Relaxed surfaces of Au30NiZnTl16P28As4 (Pm)

Miller indices refer to the conventional cell with roughly a = 6.0 Å, b = 11.3 Å, c = 26.6 Å, beta = 106.0°. A slab's termination, or an adsorbate's site, needn't be the most stable one. Unless it was free, the lattice is the bulk crystal's, which may come from another functional.

A (001) slab (4 As, 30 Au, 1 Ni, 28 P, 16 Tl and 1 Zn atoms), relaxed in r2SCAN with the first 62 atoms held:
80
Lattice="5.9648 0 0 0 11.3033 0 0 0 39.981" pbc="T T F"
Tl 2.513 0 10.501
Tl 3.029 5.652 10.494
Au 5.798 5.652 11.522
P 0.057 3.321 11.572
P 0.057 7.982 11.572
Au 2.269 2.837 12.217
Au 2.269 8.466 12.217
P 4.485 2.339 12.846
P 4.485 8.964 12.846
Au 4.685 0 12.929
Tl 1.548 0 13.684
Tl 2.118 5.652 13.769
P 5.101 3.319 14.736
Au 4.895 5.652 14.674
P 5.101 7.984 14.736
Au 1.352 2.83 15.36
Au 1.352 8.473 15.36
P 3.562 2.335 15.998
P 3.562 8.968 15.998
Au 3.769 0 16.062
Tl 0.618 0 16.858
Tl 1.177 5.652 16.966
Au 3.963 5.652 17.842
P 4.177 3.315 17.89
P 4.177 7.988 17.89
Au 0.429 2.82 18.515
Au 0.429 8.483 18.515
Au 2.856 0 19.184
P 2.644 2.334 19.152
P 2.644 8.969 19.152
Tl 5.654 0 20.045
Tl 0.27 5.652 20.129
P 3.259 3.317 21.046
Au 3.054 5.652 20.999
P 3.259 7.986 21.046
Au 5.471 2.825 21.686
Au 5.471 8.479 21.686
P 1.723 2.337 22.311
P 1.723 8.966 22.311
Au 1.928 0 22.372
Tl 4.733 0 23.239
Tl 5.317 5.652 23.293
Au 2.171 5.652 24.071
P 2.339 3.317 24.202
P 2.339 7.986 24.202
Au 4.558 2.819 24.808
Au 4.558 8.484 24.808
P 0.799 2.352 25.481
P 0.799 8.951 25.481
Au 0.994 0 25.585
Tl 3.798 0 26.419
Tl 4.323 5.652 26.441
P 1.369 3.391 27.362
P 1.369 7.913 27.362
Au 3.601 2.861 27.955
Au 3.601 8.443 27.955
Zn 0.848 5.652 28.078
P 5.824 2.362 28.622
P 5.824 8.941 28.622
Au 0.056 0 28.695
Tl 2.821 0 29.569
Tl 3.617 5.652 29.702
Tl 4.09 5.652 7.335
As 0.998 3.175 8.093
As 0.998 8.128 8.093
Au 0.835 5.652 8.411
Au 3.212 2.872 9.15
Au 3.212 8.431 9.15
P 5.465 2.361 9.666
P 5.465 8.942 9.666
Au 5.585 0 9.893
Ni 0.216 5.652 30.332
P 0.342 3.446 30.493
P 0.342 7.858 30.493
Au 2.58 2.864 31.021
Au 2.58 8.44 31.021
Au 5.006 0 31.658
As 4.816 2.482 32.017
As 4.816 8.821 32.017
Tl 1.775 0 32.71

A (001) slab (4 As, 30 Au, 1 Ni, 28 P, 16 Tl and 1 Zn atoms), relaxed in r2SCAN with the first 69 atoms held:
80
Lattice="5.9648 0 0 0 11.3033 0 0 0 39.981" pbc="T T F"
Tl 4.09 5.652 6.085
As 0.998 3.175 6.843
As 0.998 8.128 6.843
Au 0.835 5.652 7.161
Au 3.212 2.872 7.9
Au 3.212 8.431 7.9
P 5.465 2.361 8.416
P 5.465 8.942 8.416
Au 5.585 0 8.643
Tl 3.029 5.652 9.244
Tl 2.513 0 9.251
P 0.057 3.321 10.322
Au 5.798 5.652 10.272
P 0.057 7.982 10.322
Au 2.269 2.837 10.967
Au 2.269 8.466 10.967
P 4.485 2.339 11.596
P 4.485 8.964 11.596
Au 4.685 0 11.679
Tl 1.548 0 12.434
Tl 2.118 5.652 12.519
Au 4.895 5.652 13.424
P 5.101 3.319 13.486
P 5.101 7.984 13.486
Au 1.352 2.83 14.11
Au 1.352 8.473 14.11
P 3.562 2.335 14.748
P 3.562 8.968 14.748
Au 3.769 0 14.812
Tl 0.618 0 15.608
Tl 1.177 5.652 15.716
P 4.177 3.315 16.64
Au 3.963 5.652 16.592
P 4.177 7.988 16.64
Au 0.429 2.82 17.265
Au 0.429 8.483 17.265
Au 2.856 0 17.934
P 2.644 2.334 17.902
P 2.644 8.969 17.902
Tl 5.654 0 18.795
Tl 0.27 5.652 18.879
Au 3.054 5.652 19.749
P 3.259 3.317 19.796
P 3.259 7.986 19.796
Au 5.471 2.825 20.436
Au 5.471 8.479 20.436
Au 1.928 0 21.122
P 1.723 2.337 21.061
P 1.723 8.966 21.061
Tl 4.733 0 21.989
Tl 5.317 5.652 22.043
Au 2.171 5.652 22.821
P 2.339 3.317 22.952
P 2.339 7.986 22.952
Au 4.558 2.819 23.558
Au 4.558 8.484 23.558
P 0.799 2.352 24.231
P 0.799 8.951 24.231
Au 0.994 0 24.335
Tl 3.798 0 25.169
Tl 4.323 5.652 25.191
P 1.369 3.391 26.112
P 1.369 7.913 26.112
Au 3.601 2.861 26.705
Au 3.601 8.443 26.705
Zn 0.848 5.652 26.828
Au 0.056 0 27.445
P 5.824 2.362 27.372
P 5.824 8.941 27.372
Tl 2.866 0 28.317
Tl 3.516 5.652 28.903
Ni 0.231 5.652 29.084
P 0.338 3.445 29.247
P 0.338 7.859 29.247
Au 2.571 2.84 29.792
Au 2.571 8.463 29.792
Au 5.002 0 30.435
As 4.818 2.482 30.781
As 4.818 8.821 30.781
Tl 1.778 0 31.453

A (001) slab with H added as an adsorbate (4 As, 30 Au, 1 H, 1 Ni, 28 P, 16 Tl and 1 Zn atoms), relaxed in r2SCAN with the first 69 atoms held:
81
Lattice="5.9648 0 0 0 11.3033 0 0 0 39.981" pbc="T T F"
Tl 4.09 5.652 6.085
As 0.998 3.175 6.843
As 0.998 8.128 6.843
Au 0.835 5.652 7.161
Au 3.212 2.872 7.9
Au 3.212 8.431 7.9
P 5.465 2.361 8.416
P 5.465 8.942 8.416
Au 5.585 0 8.643
Tl 3.029 5.652 9.244
Tl 2.513 0 9.251
P 0.057 3.321 10.322
Au 5.798 5.652 10.272
P 0.057 7.982 10.322
Au 2.269 2.837 10.967
Au 2.269 8.466 10.967
P 4.485 2.339 11.596
P 4.485 8.964 11.596
Au 4.685 0 11.679
Tl 1.548 0 12.434
Tl 2.118 5.652 12.519
Au 4.895 5.652 13.424
P 5.101 3.319 13.486
P 5.101 7.984 13.486
Au 1.352 2.83 14.11
Au 1.352 8.473 14.11
P 3.562 2.335 14.748
P 3.562 8.968 14.748
Au 3.769 0 14.812
Tl 0.618 0 15.608
Tl 1.177 5.652 15.716
P 4.177 3.315 16.64
Au 3.963 5.652 16.592
P 4.177 7.988 16.64
Au 0.429 2.82 17.265
Au 0.429 8.483 17.265
Au 2.856 0 17.934
P 2.644 2.334 17.902
P 2.644 8.969 17.902
Tl 5.654 0 18.795
Tl 0.27 5.652 18.879
Au 3.054 5.652 19.749
P 3.259 3.317 19.796
P 3.259 7.986 19.796
Au 5.471 2.825 20.436
Au 5.471 8.479 20.436
Au 1.928 0 21.122
P 1.723 2.337 21.061
P 1.723 8.966 21.061
Tl 4.733 0 21.989
Tl 5.317 5.652 22.043
Au 2.171 5.652 22.821
P 2.339 3.317 22.952
P 2.339 7.986 22.952
Au 4.558 2.819 23.558
Au 4.558 8.484 23.558
P 0.799 2.352 24.231
P 0.799 8.951 24.231
Au 0.994 0 24.335
Tl 3.798 0 25.169
Tl 4.323 5.652 25.191
P 1.369 3.391 26.112
P 1.369 7.913 26.112
Au 3.601 2.861 26.705
Au 3.601 8.443 26.705
Zn 0.848 5.652 26.828
Au 0.056 0 27.445
P 5.824 2.362 27.372
P 5.824 8.941 27.372
Tl 2.802 0.096 28.473
Ni 0.3 5.637 29.143
P 0.367 3.448 29.25
Tl 3.611 5.608 29.154
P 0.371 7.822 29.233
Au 2.608 2.861 29.781
Au 2.606 8.435 29.762
Au 5.023 0.016 30.404
H 5.957 5.628 30.601
As 4.853 2.471 30.774
As 4.866 8.815 30.752
Tl 1.553 10.458 31.698

A (001) slab with H added as an adsorbate (4 As, 30 Au, 1 H, 1 Ni, 28 P, 16 Tl and 1 Zn atoms), relaxed in r2SCAN with the first 69 atoms held:
81
Lattice="5.9648 0 0 0 11.3033 0 0 0 39.981" pbc="T T F"
Tl 4.09 5.652 6.085
As 0.998 3.175 6.843
As 0.998 8.128 6.843
Au 0.835 5.652 7.161
Au 3.212 2.872 7.9
Au 3.212 8.431 7.9
P 5.465 2.361 8.416
P 5.465 8.942 8.416
Au 5.585 0 8.643
Tl 3.029 5.652 9.244
Tl 2.513 0 9.251
P 0.057 3.321 10.322
Au 5.798 5.652 10.272
P 0.057 7.982 10.322
Au 2.269 2.837 10.967
Au 2.269 8.466 10.967
P 4.485 2.339 11.596
P 4.485 8.964 11.596
Au 4.685 0 11.679
Tl 1.548 0 12.434
Tl 2.118 5.652 12.519
Au 4.895 5.652 13.424
P 5.101 3.319 13.486
P 5.101 7.984 13.486
Au 1.352 2.83 14.11
Au 1.352 8.473 14.11
P 3.562 2.335 14.748
P 3.562 8.968 14.748
Au 3.769 0 14.812
Tl 0.618 0 15.608
Tl 1.177 5.652 15.716
P 4.177 3.315 16.64
Au 3.963 5.652 16.592
P 4.177 7.988 16.64
Au 0.429 2.82 17.265
Au 0.429 8.483 17.265
Au 2.856 0 17.934
P 2.644 2.334 17.902
P 2.644 8.969 17.902
Tl 5.654 0 18.795
Tl 0.27 5.652 18.879
Au 3.054 5.652 19.749
P 3.259 3.317 19.796
P 3.259 7.986 19.796
Au 5.471 2.825 20.436
Au 5.471 8.479 20.436
Au 1.928 0 21.122
P 1.723 2.337 21.061
P 1.723 8.966 21.061
Tl 4.733 0 21.989
Tl 5.317 5.652 22.043
Au 2.171 5.652 22.821
P 2.339 3.317 22.952
P 2.339 7.986 22.952
Au 4.558 2.819 23.558
Au 4.558 8.484 23.558
P 0.799 2.352 24.231
P 0.799 8.951 24.231
Au 0.994 0 24.335
Tl 3.798 0 25.169
Tl 4.323 5.652 25.191
P 1.369 3.391 26.112
P 1.369 7.913 26.112
Au 3.601 2.861 26.705
Au 3.601 8.443 26.705
Zn 0.848 5.652 26.828
Au 0.056 0 27.445
P 5.824 2.362 27.372
P 5.824 8.941 27.372
Tl 2.819 11.288 28.351
Tl 3.528 5.671 28.82
Ni 0.224 5.664 29.07
P 0.382 3.517 29.214
P 0.361 7.838 29.242
Au 2.546 2.888 29.783
Au 2.598 8.388 29.804
As 4.81 2.305 30.517
Au 5.054 11.142 30.488
As 4.86 8.7 30.833
Tl 1.789 10.674 31.554
H 5.108 2.905 31.874

A (001) slab (4 As, 30 Au, 1 Ni, 28 P, 16 Tl and 1 Zn atoms), relaxed in r2SCAN with the first 69 atoms held:
80
Lattice="5.9648 0 0 0 11.3033 0 0 0 39.981" pbc="T T F"
Tl 4.09 5.652 6.085
As 0.998 3.175 6.843
As 0.998 8.128 6.843
Au 0.835 5.652 7.161
Au 3.212 2.872 7.9
Au 3.212 8.431 7.9
P 5.465 2.361 8.416
P 5.465 8.942 8.416
Au 5.585 0 8.643
Tl 3.029 5.652 9.244
Tl 2.513 0 9.251
P 0.057 3.321 10.322
Au 5.798 5.652 10.272
P 0.057 7.982 10.322
Au 2.269 2.837 10.967
Au 2.269 8.466 10.967
P 4.485 2.339 11.596
P 4.485 8.964 11.596
Au 4.685 0 11.679
Tl 1.548 0 12.434
Tl 2.118 5.652 12.519
Au 4.895 5.652 13.424
P 5.101 3.319 13.486
P 5.101 7.984 13.486
Au 1.352 2.83 14.11
Au 1.352 8.473 14.11
P 3.562 2.335 14.748
P 3.562 8.968 14.748
Au 3.769 0 14.812
Tl 0.618 0 15.608
Tl 1.177 5.652 15.716
P 4.177 3.315 16.64
Au 3.963 5.652 16.592
P 4.177 7.988 16.64
Au 0.429 2.82 17.265
Au 0.429 8.483 17.265
Au 2.856 0 17.934
P 2.644 2.334 17.902
P 2.644 8.969 17.902
Tl 5.654 0 18.795
Tl 0.27 5.652 18.879
Au 3.054 5.652 19.749
P 3.259 3.317 19.796
P 3.259 7.986 19.796
Au 5.471 2.825 20.436
Au 5.471 8.479 20.436
Au 1.928 0 21.122
P 1.723 2.337 21.061
P 1.723 8.966 21.061
Tl 4.733 0 21.989
Tl 5.317 5.652 22.043
Au 2.171 5.652 22.821
P 2.339 3.317 22.952
P 2.339 7.986 22.952
Au 4.558 2.819 23.558
Au 4.558 8.484 23.558
P 0.799 2.352 24.231
P 0.799 8.951 24.231
Au 0.994 0 24.335
Tl 3.798 0 25.169
Tl 4.323 5.652 25.191
P 1.369 3.391 26.112
P 1.369 7.913 26.112
Au 3.601 2.861 26.705
Au 3.601 8.443 26.705
Zn 0.848 5.652 26.828
Au 0.056 0 27.445
P 5.824 2.362 27.372
P 5.824 8.941 27.372
Tl 2.814 0.104 28.434
Tl 3.55 5.609 28.863
Ni 0.252 5.64 29.087
P 0.351 3.434 29.25
P 0.358 7.842 29.236
Au 2.593 2.87 29.789
Au 2.597 8.429 29.77
Au 5.021 0.011 30.41
As 4.83 2.478 30.784
As 4.847 8.807 30.768
Tl 1.618 10.593 31.628
